Relaxed crystal structures

CrFeCoGa (F-43m), relaxed in r2SCAN:
{"group": "F-43m", "cell": {"a": 5.774}, "sites": [["Co", "4c", 0.25, 0.25, 0.25], ["Fe", "4d", 0.75, 0.75, 0.75], ["Cr", "4b", 0.5, 0.5, 0.5], ["Ga", "4a", 0, 0, 0]]}

MnCo4Ga2Al (P4/mmm), relaxed in r2SCAN:
{"group": "P4/mmm", "cell": {"a": 4.063, "c": 5.613}, "sites": [["Mn", "1a", 0, 0, 0], ["Al", "1d", 0.5, 0.5, 0.5], ["Ga", "1c", 0.5, 0.5, 0], ["Ga", "1b", 0, 0, 0.5], ["Co", "4i", 0, 0.5, 0.2524]]}

MnCo4Ga2Al (I4/mmm), relaxed in r2SCAN:
{"group": "I4/mmm", "cell": {"a": 5.666, "c": 5.737}, "sites": [["Mn", "2a", 0, 0, 0], ["Al", "2b", 0, 0, 0.5], ["Ga", "4c", 0, 0.5, 0], ["Co", "8f", 0.25, 0.25, 0.25]]}

CrCo4Ga2Si (P4/mmm), relaxed in r2SCAN:
{"group": "P4/mmm", "cell": {"a": 3.993, "c": 5.643}, "sites": [["Cr", "1a", 0, 0, 0], ["Si", "1c", 0.5, 0.5, 0], ["Ga", "1d", 0.5, 0.5, 0.5], ["Ga", "1b", 0, 0, 0.5], ["Co", "4i", 0, 0.5, 0.2392]]}
